Relaxed crystal structures

BaErAuSe3 (Cmcm), relaxed in r2SCAN+rVV10:
{"group": "Cmcm", "cell": {"a": 4.186, "b": 14.088, "c": 10.584}, "sites": [["Ba", "4c", 0, 0.2476, 0.25], ["Er", "4a", 0, 0, 0], ["Au", "4c", 0, 0.5374, 0.25], ["Se", "4c", 0, 0.9218, 0.25], ["Se", "8f", 0, 0.3629, 0.5461]]}

SrErAgSe3 (Cmcm), relaxed in r2SCAN+rVV10:
{"group": "Cmcm", "cell": {"a": 4.137, "b": 13.689, "c": 10.537}, "sites": [["Sr", "4c", 0, 0.245, 0.25], ["Er", "4a", 0, 0, 0], ["Ag", "4c", 0, 0.5284, 0.25], ["Se", "4c", 0, 0.9115, 0.25], ["Se", "8f", 0, 0.3595, 0.5522]]}

SrErAuTe3 (Cmcm), relaxed in r2SCAN+rVV10:
{"group": "Cmcm", "cell": {"a": 4.335, "b": 14.586, "c": 11.275}, "sites": [["Sr", "4c", 0, 0.2353, 0.25], ["Er", "4a", 0, 0, 0], ["Au", "4c", 0, 0.5342, 0.25], ["Te", "4c", 0, 0.9124, 0.25], ["Te", "8f", 0, 0.3568, 0.5522]]}

RaErAuTe3 (Cmcm), relaxed in r2SCAN+rVV10:
{"group": "Cmcm", "cell": {"a": 4.47, "b": 15.161, "c": 11.402}, "sites": [["Ra", "4c", 0, 0.2438, 0.25], ["Er", "4a", 0, 0, 0], ["Au", "4c", 0, 0.5386, 0.25], ["Te", "4c", 0, 0.927, 0.25], ["Te", "8f", 0, 0.3638, 0.5461]]}

BaErAuTe3 (Cmcm), relaxed in r2SCAN+rVV10:
{"group": "Cmcm", "cell": {"a": 4.43, "b": 14.905, "c": 11.334}, "sites": [["Ba", "4c", 0, 0.2415, 0.25], ["Er", "4a", 0, 0, 0], ["Au", "4c", 0, 0.5364, 0.25], ["Te", "4c", 0, 0.9217, 0.25], ["Te", "8f", 0, 0.3609, 0.5484]]}

RaErAuSe3 (Cmcm), relaxed in r2SCAN+rVV10:
{"group": "Cmcm", "cell": {"a": 4.221, "b": 14.376, "c": 10.641}, "sites": [["Ra", "4c", 0, 0.2493, 0.25], ["Er", "4a", 0, 0, 0], ["Au", "4c", 0, 0.5395, 0.25], ["Se", "4c", 0, 0.9271, 0.25], ["Se", "8f", 0, 0.3661, 0.5438]]}

BaErAgSe3 (Cmcm), relaxed in r2SCAN+rVV10:
{"group": "Cmcm", "cell": {"a": 4.224, "b": 14.077, "c": 10.599}, "sites": [["Ba", "4c", 0, 0.2494, 0.25], ["Er", "4a", 0, 0, 0], ["Ag", "4c", 0, 0.5325, 0.25], ["Se", "4c", 0, 0.922, 0.25], ["Se", "8f", 0, 0.3641, 0.547]]}

SrErAuSe3 (Cmcm), relaxed in r2SCAN+rVV10:
{"group": "Cmcm", "cell": {"a": 4.097, "b": 13.692, "c": 10.53}, "sites": [["Sr", "4c", 0, 0.2423, 0.25], ["Er", "4a", 0, 0, 0], ["Au", "4c", 0, 0.5342, 0.25], ["Se", "4c", 0, 0.9115, 0.25], ["Se", "8f", 0, 0.3578, 0.5506]]}
